Relaxed structures: Pna21 BeSiN2(010) on P-3m1 La2O2S(0001)

3 cells of BeSiN2(010) on 5 of La2O2S(0001), with [101] along [1-100]; the film is strained by +4.5% and −2.8% in the plane and +0.2% along its normal. The learned potential PET-MAD placed the film on the substrate, for up to three pairs of terminations. DFT then relaxed up to 6 Å on each side of the interface, with the rest of the substrate held and the rest of the film rigid, and the same atoms of each slab alone.

The interface (36 Be, 30 La, 72 N, 30 O, 15 S and 36 Si atoms), relaxed in r2SCAN+rVV10:
219
Lattice="0 7.0017 0 -10.106 -3.5008 0 0 0 50.4" pbc="T T F"
O -6.069 -1.17 6.992
O -8.09 2.33 6.992
O -4.048 2.33 6.992
O -0.005 2.33 6.992
O -2.026 5.831 6.992
La -8.091 -2.337 7.56
La -6.07 1.164 7.56
La -2.027 1.164 7.56
La -4.048 4.665 7.56
La -0.006 4.665 7.56
S -8.09 0.001 9.527
S -4.047 0.001 9.527
S -0.005 0.001 9.527
S -6.069 3.501 9.527
S -2.026 3.501 9.527
La -6.071 -1.17 11.485
La -8.092 2.331 11.485
La -4.049 2.331 11.485
La -0.007 2.331 11.485
La -2.028 5.832 11.485
O -8.085 -2.334 12.117
O -6.064 1.167 12.117
O -2.021 1.167 12.117
O -4.042 4.668 12.117
O 0 4.668 12.117
O -6.064 -1.167 13.897
O -8.085 2.334 13.897
O -4.042 2.334 13.897
O 0 2.334 13.897
O -2.021 5.835 13.897
La -8.085 -2.334 14.531
La -6.064 1.167 14.531
La -2.021 1.167 14.531
La -4.042 4.668 14.531
La 0 4.668 14.531
S -8.085 0 16.472
S -4.042 0 16.472
S 0 0 16.472
S -6.064 3.501 16.472
S -2.021 3.501 16.472
La -6.064 -1.167 18.414
La -8.085 2.334 18.414
La -4.042 2.334 18.414
La 0 2.334 18.414
La -2.021 5.835 18.414
O -8.085 -2.334 19.048
O -6.064 1.167 19.048
O -2.021 1.167 19.048
O -4.042 4.668 19.048
O 0 4.668 19.048
O -6.064 -1.167 20.828
O -8.085 2.334 20.828
O -4.042 2.334 20.828
O 0 2.334 20.828
O -2.021 5.835 20.828
La -8.084 -2.338 21.438
La -0.013 4.663 21.449
La -6.061 1.176 21.46
La -2.029 1.191 21.468
La -4.029 4.654 21.486
S -8.025 0.028 23.311
S -0.051 0.033 23.26
S -2.034 3.452 23.439
S -6.067 3.411 23.501
S -4.045 0.091 23.555
La -9.848 -1.03 25.226
La -6.074 -1.213 25.286
La -2.003 5.801 25.347
La -8.474 2.55 25.354
La -4.507 2.231 25.85
O -0.273 4.551 25.993
O -3.958 4.388 26.123
O -7.649 -2.485 26.175
O -6.948 0.78 26.208
O -0.515 0.49 26.266
Be -10.013 0.741 27.635
N -6.02 2.697 27.647
N -5.592 -1.404 27.735
N -9.606 -0.906 27.659
N -2.788 -0.833 27.65
Si -0.646 1.332 27.707
Si -7.191 1.428 27.744
N -2.274 1.982 27.691
Be -6.826 4.265 27.68
Si -4.011 4.985 27.704
N -8.787 2.04 27.756
Be -3.172 0.648 28.087
Be -8.561 -1.026 28.997
Si -2.298 3.106 29.049
N -3.837 3.867 29.024
N -7.806 -2.625 29.106
Si -5.684 -0.408 29.133
N -0.488 0.293 29.079
N -7.194 0.355 29.089
N -4.425 0.871 29.14
Be -5.109 2.57 29.074
Si -9.021 3.085 29.095
N -1.056 4.381 29.054
Be -1.736 5.984 29.054
N -5.571 -1.423 30.536
N -9.457 -0.816 30.533
Be -7.377 1.344 30.541
Be -0.626 1.342 30.531
N -8.948 2.081 30.526
N -2.208 2.097 30.497
N -6.073 2.702 30.543
Si -6.795 4.28 30.517
Si -0.051 4.271 30.491
Be -3.992 4.858 30.54
N -2.715 -0.806 30.55
Si -3.412 0.785 30.567
N -7.77 -2.558 31.946
N -1.029 4.439 31.93
Si -8.479 -0.973 31.961
Be -5.695 -0.409 31.971
N -7.264 0.333 31.982
N -0.529 0.336 31.981
N -4.404 0.949 31.965
Si -5.105 2.538 31.973
Be -9.059 3.094 31.958
Be -2.307 3.108 31.952
N -3.889 3.838 31.977
Si -1.729 6.024 31.971
N -5.534 -1.384 33.418
N -9.48 -0.877 33.379
N -2.743 -0.878 33.379
Be -3.457 0.758 33.401
Si -7.36 1.358 33.391
Si -0.623 1.358 33.391
N -8.903 2.117 33.418
N -2.166 2.117 33.418
N -6.111 2.623 33.379
Be -6.826 4.259 33.401
Be -0.089 4.259 33.401
Si -3.992 4.859 33.391
Be -8.511 -0.994 34.832
Si -5.677 -0.391 34.844
N -7.221 0.365 34.816
N -0.483 0.365 34.816
Be -5.142 2.507 34.832
Si -9.046 3.109 34.844
Si -2.308 3.109 34.844
N -3.852 3.866 34.816
Be -1.773 6.008 34.832
N -7.794 -2.628 34.854
N -4.425 0.873 34.854
N -1.056 4.373 34.854
N -5.586 -1.414 36.256
N -9.451 -0.808 36.293
N -2.713 -0.808 36.293
Si -3.413 0.778 36.266
Be -7.376 1.345 36.277
Be -0.639 1.345 36.277
N -8.955 2.087 36.256
N -2.218 2.087 36.256
N -6.082 2.692 36.293
Si -6.781 4.279 36.266
Si -0.044 4.279 36.266
Be -4.007 4.845 36.277
N -7.766 -2.558 37.691
Si -8.467 -0.971 37.72
Be -5.69 -0.405 37.71
N -7.27 0.335 37.729
N -0.532 0.335 37.729
N -4.398 0.942 37.691
Si -5.098 2.529 37.72
Be -9.059 3.096 37.71
Be -2.322 3.096 37.71
N -3.901 3.836 37.729
N -1.029 4.443 37.691
Si -1.73 6.03 37.72
N -9.48 -0.877 39.131
N -2.743 -0.878 39.131
Si -7.36 1.358 39.142
Si -0.623 1.358 39.142
N -6.111 2.623 39.131
Si -3.992 4.859 39.142
N -5.536 -1.39 39.162
Be -3.457 0.758 39.153
N -8.904 2.111 39.162
N -2.167 2.111 39.162
Be -6.826 4.259 39.153
Be -0.089 4.259 39.153
Be -8.498 -0.991 40.535
Be -5.13 2.509 40.535
Be -1.761 6.01 40.535
N -7.786 -2.628 40.591
Si -5.679 -0.388 40.573
N -7.229 0.356 40.558
N -0.492 0.357 40.558
N -4.417 0.873 40.591
Si -9.047 3.113 40.573
Si -2.31 3.113 40.573
N -3.86 3.857 40.558
N -1.049 4.374 40.591
N -5.592 -1.399 42.01
Si -3.418 0.779 42.028
N -8.96 2.102 42.01
N -2.223 2.102 42.01
Si -6.787 4.28 42.028
Si -0.049 4.28 42.028
N -9.491 -0.809 42.057
N -2.753 -0.809 42.057
Be -7.394 1.364 42.115
Be -0.657 1.364 42.115
N -6.122 2.692 42.057
Be -4.026 4.865 42.115
Si -8.255 -0.963 43.223
Be -5.736 -0.15 43.233
Si -4.887 2.538 43.223
Be -9.105 3.351 43.233
Be -2.367 3.351 43.233
Si -1.518 6.039 43.223
N -7.85 -2.582 43.383
N -7.259 0.308 43.45
N -0.522 0.308 43.45
N -4.481 0.919 43.383
N -3.89 3.809 43.45
N -1.113 4.42 43.383

The strained slab of Pna21 BeSiN2(010) alone (36 Be, 72 N and 36 Si atoms), relaxed in r2SCAN+rVV10:
144
Lattice="0 7.0017 0 -10.106 -3.5008 0 0 0 28.8" pbc="T T F"
N -9.503 -0.854 6.504
N -2.765 -0.854 6.504
N -6.134 2.647 6.504
N -5.584 -1.498 6.551
N -8.953 2.003 6.552
N -2.216 2.003 6.551
Be -9.966 0.692 6.706
Be -3.228 0.692 6.706
Si -7.345 1.573 6.698
Si -0.608 1.573 6.698
Be -6.597 4.193 6.706
Si -3.977 5.074 6.698
Be -8.485 -1.018 7.833
Be -5.116 2.483 7.833
Be -1.747 5.984 7.833
N -7.794 -2.638 7.935
Si -5.681 -0.406 7.902
N -7.223 0.327 7.874
N -0.485 0.327 7.874
N -4.425 0.863 7.935
Si -9.05 3.095 7.902
Si -2.313 3.095 7.902
N -3.854 3.828 7.874
N -1.056 4.364 7.935
N -5.584 -1.408 9.352
N -9.451 -0.814 9.385
N -2.714 -0.814 9.385
Si -3.421 0.772 9.365
Be -7.373 1.364 9.399
Be -0.635 1.364 9.399
N -8.953 2.093 9.352
N -2.215 2.093 9.352
N -6.083 2.687 9.385
Si -6.789 4.272 9.365
Si -0.052 4.272 9.365
Be -4.004 4.864 9.399
N -7.769 -2.559 10.788
Si -8.474 -0.974 10.806
Be -5.688 -0.401 10.795
N -7.266 0.337 10.816
N -0.528 0.337 10.816
N -4.401 0.942 10.788
Si -5.106 2.527 10.806
Be -9.057 3.1 10.795
Be -2.319 3.1 10.795
N -3.897 3.838 10.816
N -1.032 4.443 10.788
Si -1.737 6.028 10.806
N -9.481 -0.877 12.217
N -2.743 -0.877 12.217
Be -3.458 0.759 12.239
Si -7.361 1.359 12.229
Si -0.624 1.359 12.229
N -6.112 2.624 12.217
Be -6.827 4.259 12.239
Be -0.09 4.259 12.239
Si -3.993 4.859 12.229
N -5.535 -1.383 12.256
N -8.904 2.117 12.256
N -2.167 2.117 12.256
N -7.795 -2.628 13.692
Be -8.511 -0.993 13.671
Si -5.678 -0.391 13.682
N -7.221 0.366 13.655
N -0.484 0.366 13.655
N -4.426 0.873 13.692
Be -5.143 2.508 13.671
Si -9.046 3.11 13.682
Si -2.309 3.11 13.682
N -3.853 3.867 13.655
N -1.057 4.374 13.692
Be -1.774 6.008 13.671
N -5.587 -1.413 15.094
N -9.452 -0.808 15.131
N -2.714 -0.808 15.131
Si -3.414 0.779 15.104
Be -7.377 1.345 15.115
Be -0.64 1.345 15.115
N -8.956 2.088 15.094
N -2.219 2.088 15.094
N -6.083 2.693 15.131
Si -6.782 4.28 15.104
Si -0.045 4.28 15.104
Be -4.008 4.846 15.115
N -7.767 -2.558 16.529
Be -5.691 -0.404 16.548
N -4.399 0.943 16.529
Be -9.06 3.097 16.548
Be -2.323 3.096 16.548
N -1.03 4.444 16.529
Si -8.468 -0.971 16.558
N -7.271 0.336 16.567
N -0.533 0.336 16.567
Si -5.099 2.53 16.558
N -3.902 3.837 16.567
Si -1.73 6.031 16.558
N -5.537 -1.389 18.001
N -9.481 -0.877 17.969
N -2.743 -0.877 17.969
Be -3.458 0.759 17.991
Si -7.361 1.359 17.98
Si -0.624 1.359 17.98
N -8.905 2.112 18.001
N -2.168 2.112 18.001
N -6.112 2.624 17.969
Be -6.827 4.259 17.991
Be -0.09 4.259 17.991
Si -3.993 4.859 17.98
N -7.787 -2.627 19.429
Be -8.499 -0.991 19.373
Si -5.68 -0.387 19.411
N -7.23 0.357 19.396
N -0.492 0.357 19.396
N -4.418 0.873 19.429
Be -5.131 2.51 19.373
Si -9.048 3.114 19.411
Si -2.311 3.114 19.411
N -3.861 3.858 19.396
N -1.05 4.374 19.429
Be -1.762 6.011 19.373
N -5.593 -1.399 20.848
N -8.961 2.102 20.848
N -2.224 2.102 20.848
N -9.492 -0.808 20.895
N -2.754 -0.808 20.895
Si -3.419 0.78 20.866
N -6.123 2.692 20.895
Si -6.788 4.28 20.866
Si -0.05 4.28 20.866
Be -7.395 1.365 20.953
Be -0.658 1.365 20.953
Be -4.027 4.866 20.953
Si -8.256 -0.962 22.061
Be -5.737 -0.149 22.071
Si -4.888 2.539 22.061
Be -9.105 3.352 22.071
Be -2.368 3.352 22.071
Si -1.519 6.04 22.061
N -7.851 -2.581 22.221
N -4.482 0.92 22.221
N -1.114 4.42 22.221
N -7.26 0.309 22.288
N -0.522 0.309 22.288
N -3.891 3.81 22.288

The interface (36 Be, 30 La, 72 N, 30 O, 15 S and 36 Si atoms), relaxed in r2SCAN+rVV10:
219
Lattice="0 7.0017 0 -10.106 -3.5008 0 0 0 50.4" pbc="T T F"
O -6.069 -1.17 7.016
O -8.09 2.33 7.016
O -4.048 2.33 7.016
O -0.005 2.33 7.016
O -2.026 5.831 7.016
La -8.091 -2.337 7.584
La -6.07 1.164 7.584
La -2.027 1.164 7.584
La -4.048 4.665 7.584
La -0.006 4.665 7.584
S -8.09 0.001 9.551
S -4.047 0.001 9.551
S -0.005 0.001 9.551
S -6.069 3.501 9.551
S -2.026 3.501 9.551
La -6.071 -1.17 11.509
La -8.092 2.331 11.509
La -4.049 2.331 11.509
La -0.007 2.331 11.509
La -2.028 5.832 11.509
O -8.085 -2.334 12.141
O -6.064 1.167 12.141
O -2.021 1.167 12.141
O -4.042 4.668 12.141
O 0 4.668 12.141
O -6.064 -1.167 13.921
O -8.085 2.334 13.921
O -4.042 2.334 13.921
O 0 2.334 13.921
O -2.021 5.835 13.921
La -8.085 -2.334 14.555
La -6.064 1.167 14.555
La -2.021 1.167 14.555
La -4.042 4.668 14.555
La 0 4.668 14.555
S -8.085 0 16.497
S -4.042 0 16.497
S 0 0 16.497
S -6.064 3.501 16.497
S -2.021 3.501 16.497
La -6.064 -1.167 18.438
La -8.085 2.334 18.438
La -4.042 2.334 18.438
La 0 2.334 18.438
La -2.021 5.835 18.438
O -8.085 -2.334 19.072
O -6.064 1.167 19.072
O -2.021 1.167 19.072
O -4.042 4.668 19.072
O 0 4.668 19.072
O -6.064 -1.167 20.852
O -8.085 2.334 20.852
O -4.042 2.334 20.852
O 0 2.334 20.852
O -2.021 5.835 20.852
La -8.085 -2.324 21.481
La -6.061 1.155 21.503
La -2.025 1.166 21.475
La -4.043 4.686 21.494
La -0.001 4.663 21.472
S -10.05 -3.474 23.269
S -2.057 3.517 23.303
S -8.061 -0.097 23.533
S -4.114 -0.057 23.53
S -6.085 3.607 23.556
La -8.128 2.292 25.321
La -1.706 6.054 25.332
La -4.047 2.356 25.35
La -0.367 2.489 25.411
La -6.249 -1.163 25.713
O -9.757 1.066 26.102
O -9.565 -2.975 26.217
O -6.22 1.018 26.161
O -2.373 1.108 26.167
O -2.866 4.172 26.232
N -8.202 -0.976 27.46
N -4.465 -0.34 27.616
Si -8.848 -2.555 27.664
Be -2.719 0.325 27.655
Be -9.528 0.364 27.652
Si -5.524 1.035 27.725
N -4.864 2.591 27.695
N -7.636 3.173 27.706
Si -2.165 4.41 27.738
N -1.623 6.014 27.698
N -0.957 3.155 27.77
Be -6.08 3.585 28.029
N -9.93 -2.676 29.021
Si -4.454 -1.382 29.03
Be -7.328 -0.774 28.992
N -6.612 0.836 29.043
Be -0.593 6.216 29.008
N -9.376 1.365 29.067
N -2.64 1.35 29.089
Si -7.843 2.103 29.079
Si -1.081 2.081 29.075
Be -3.895 2.721 29.081
N -3.244 4.321 29.081
N -6.004 4.855 29.091
Be -8.977 -2.543 30.491
N -8.266 -0.908 30.495
N -4.331 -0.395 30.472
Si -2.777 0.349 30.511
Si -9.527 0.354 30.503
Be -5.607 0.953 30.509
N -4.905 2.583 30.541
N -7.69 3.104 30.501
N -0.955 3.085 30.511
Be -2.245 4.464 30.51
N -1.529 6.089 30.529
Si -6.143 3.855 30.552
Be -4.47 -1.382 31.942
Si -7.268 -0.807 31.919
N -9.418 1.376 31.916
N -2.684 1.372 31.925
Si -3.883 2.684 31.935
N -6.052 4.89 31.932
Si -0.52 6.189 31.927
N -9.916 -2.729 31.954
N -6.556 0.772 31.956
Be -7.847 2.111 31.951
Be -1.103 2.113 31.95
N -3.189 4.274 31.962
Si -8.938 -2.566 33.384
N -8.238 -0.979 33.355
N -4.372 -0.372 33.393
Be -9.53 0.368 33.374
Be -2.793 0.368 33.374
Si -5.569 0.935 33.384
N -4.869 2.522 33.355
N -7.741 3.129 33.393
N -1.004 3.129 33.393
Be -6.162 3.869 33.374
Si -2.201 4.435 33.384
N -1.5 6.022 33.355
N -9.951 -2.66 34.795
Si -4.463 -1.395 34.806
Be -7.297 -0.795 34.817
N -6.582 0.84 34.795
N -9.374 1.347 34.834
N -2.637 1.347 34.834
Si -7.832 2.106 34.806
Si -1.094 2.106 34.806
Be -3.929 2.706 34.817
N -3.214 4.341 34.795
N -6.006 4.848 34.834
Be -0.56 6.207 34.817
Be -8.982 -2.544 36.248
N -4.323 -0.402 36.232
Be -5.613 0.957 36.248
N -7.692 3.099 36.232
N -0.955 3.099 36.232
Be -2.244 4.458 36.248
N -8.265 -0.909 36.27
Si -9.517 0.355 36.26
Si -2.78 0.355 36.26
N -4.896 2.591 36.27
Si -6.148 3.855 36.26
N -1.528 6.092 36.27
N -9.922 -2.729 37.709
Be -4.479 -1.381 37.692
Si -7.253 -0.815 37.682
N -6.553 0.772 37.709
N -9.426 1.377 37.672
N -2.689 1.377 37.672
Be -7.847 2.119 37.692
Be -1.11 2.119 37.692
Si -3.884 2.686 37.682
N -3.185 4.272 37.709
N -6.058 4.878 37.672
Si -0.515 6.187 37.682
Si -8.938 -2.566 39.135
N -8.238 -0.979 39.107
N -4.371 -0.372 39.144
Be -9.53 0.368 39.125
Be -2.793 0.368 39.125
Si -5.569 0.935 39.135
N -4.869 2.522 39.107
N -7.74 3.128 39.144
N -1.003 3.128 39.144
Be -6.162 3.869 39.125
Si -2.201 4.435 39.135
N -1.5 6.022 39.107
N -9.95 -2.657 40.536
Si -4.465 -1.399 40.544
Be -7.293 -0.789 40.52
N -6.581 0.844 40.536
Si -7.834 2.102 40.544
Si -1.097 2.102 40.544
Be -3.925 2.712 40.52
N -3.212 4.345 40.536
Be -0.556 6.213 40.52
N -9.382 1.346 40.574
N -2.645 1.346 40.574
N -6.014 4.847 40.574
N -8.287 -0.904 42.027
N -4.326 -0.401 41.989
Si -9.533 0.365 42.032
Si -2.796 0.365 42.032
N -4.919 2.596 42.027
N -7.695 3.1 41.989
N -0.958 3.1 41.989
Si -6.164 3.866 42.032
N -1.55 6.097 42.027
Be -8.975 -2.5 42.057
Be -5.606 1.001 42.057
Be -2.237 4.502 42.057
Si -7.026 -0.696 43.165
Be -7.82 1.904 43.227
Be -1.083 1.904 43.227
Si -3.658 2.804 43.165
Be -4.451 5.405 43.227
Si -0.289 6.305 43.165
N -9.986 -2.639 43.425
N -6.044 -2.036 43.359
N -6.617 0.861 43.425
N -9.413 1.465 43.359
N -2.675 1.465 43.359
N -3.248 4.362 43.425

The strained slab of Pna21 BeSiN2(010) alone (36 Be, 72 N and 36 Si atoms), relaxed in r2SCAN+rVV10:
144
Lattice="0 7.0017 0 -10.106 -3.5008 0 0 0 28.8" pbc="T T F"
N -8.303 -0.898 6.494
N -4.935 2.603 6.494
N -1.566 6.104 6.494
N -4.362 -0.291 6.562
N -7.73 3.21 6.562
N -0.993 3.209 6.562
Si -8.718 -2.456 6.747
Be -9.5 0.154 6.682
Be -2.763 0.154 6.682
Si -5.35 1.045 6.747
Be -6.131 3.655 6.682
Si -1.981 4.546 6.747
N -9.977 -2.666 7.894
Si -4.484 -1.388 7.889
Be -7.289 -0.761 7.868
N -6.608 0.835 7.894
N -9.386 1.351 7.938
N -2.649 1.351 7.938
Si -7.853 2.113 7.889
Si -1.116 2.113 7.889
Be -3.921 2.74 7.868
N -3.24 4.336 7.894
N -6.018 4.852 7.938
Be -0.552 6.241 7.868
Be -8.979 -2.542 9.392
N -8.269 -0.914 9.39
N -4.332 -0.408 9.353
Si -9.521 0.351 9.381
Si -2.784 0.351 9.381
Be -5.61 0.959 9.392
N -4.901 2.587 9.39
N -7.701 3.093 9.353
N -0.963 3.093 9.353
Si -6.153 3.851 9.381
Be -2.242 4.46 9.392
N -1.532 6.088 9.39
N -9.927 -2.731 10.823
Be -4.479 -1.387 10.806
Si -7.262 -0.816 10.793
N -6.558 0.77 10.823
N -9.424 1.375 10.788
N -2.687 1.375 10.788
Be -7.848 2.113 10.806
Be -1.11 2.113 10.806
Si -3.893 2.684 10.792
N -3.189 4.271 10.823
N -6.055 4.876 10.788
Si -0.525 6.185 10.792
Si -8.941 -2.569 12.249
N -8.241 -0.982 12.22
Be -9.533 0.366 12.239
Be -2.796 0.366 12.239
Si -5.572 0.932 12.249
N -4.872 2.519 12.22
Be -6.165 3.866 12.239
Si -2.204 4.433 12.249
N -1.503 6.02 12.22
N -4.375 -0.375 12.258
N -7.744 3.126 12.258
N -1.007 3.126 12.258
N -9.954 -2.663 13.66
Si -4.466 -1.397 13.671
Be -7.3 -0.797 13.681
N -6.585 0.838 13.66
N -9.377 1.345 13.698
N -2.64 1.345 13.698
Si -7.835 2.103 13.671
Si -1.097 2.103 13.671
Be -3.932 2.703 13.681
N -3.217 4.339 13.66
N -6.008 4.846 13.698
Be -0.563 6.204 13.681
Be -8.985 -2.547 15.113
N -8.268 -0.912 15.135
N -4.326 -0.405 15.097
Si -9.52 0.352 15.124
Si -2.782 0.352 15.124
Be -5.616 0.954 15.113
N -4.899 2.589 15.135
N -7.695 3.096 15.097
N -0.957 3.096 15.097
Si -6.151 3.853 15.124
Be -2.247 4.455 15.113
N -1.53 6.09 15.135
Si -7.255 -0.818 16.546
N -9.429 1.374 16.536
N -2.692 1.374 16.536
Si -3.887 2.683 16.546
N -6.061 4.875 16.536
Si -0.518 6.184 16.546
N -9.925 -2.732 16.573
Be -4.481 -1.384 16.557
N -6.556 0.769 16.573
Be -7.85 2.117 16.557
Be -1.113 2.117 16.557
N -3.188 4.27 16.573
Si -8.941 -2.569 18
N -8.241 -0.982 17.972
N -4.374 -0.375 18.009
Be -9.533 0.366 17.99
Be -2.796 0.366 17.99
Si -5.572 0.932 18
N -4.872 2.519 17.972
N -7.743 3.126 18.009
N -1.005 3.126 18.009
Be -6.165 3.866 17.99
Si -2.204 4.433 18
N -1.503 6.02 17.972
N -9.952 -2.659 19.401
Si -4.468 -1.402 19.409
Be -7.296 -0.791 19.385
N -6.584 0.841 19.401
N -9.385 1.343 19.439
N -2.648 1.343 19.439
Si -7.837 2.099 19.409
Si -1.099 2.099 19.409
Be -3.927 2.709 19.385
N -3.215 4.342 19.401
N -6.016 4.844 19.439
Be -0.559 6.21 19.385
Be -8.977 -2.502 20.922
N -8.29 -0.907 20.892
N -4.329 -0.404 20.854
Si -9.536 0.363 20.897
Si -2.799 0.363 20.897
Be -5.609 0.998 20.922
N -4.921 2.594 20.892
N -7.698 3.097 20.854
N -0.96 3.097 20.854
Si -6.167 3.863 20.897
Be -2.24 4.499 20.922
N -1.553 6.095 20.892
Si -7.029 -0.699 22.029
Si -3.661 2.802 22.029
Si -0.292 6.303 22.029
Be -7.823 1.902 22.092
Be -1.085 1.902 22.092
Be -4.454 5.403 22.092
N -6.047 -2.038 22.224
N -9.416 1.463 22.224
N -2.678 1.463 22.224
N -9.988 -2.642 22.29
N -6.62 0.859 22.29
N -3.251 4.36 22.29
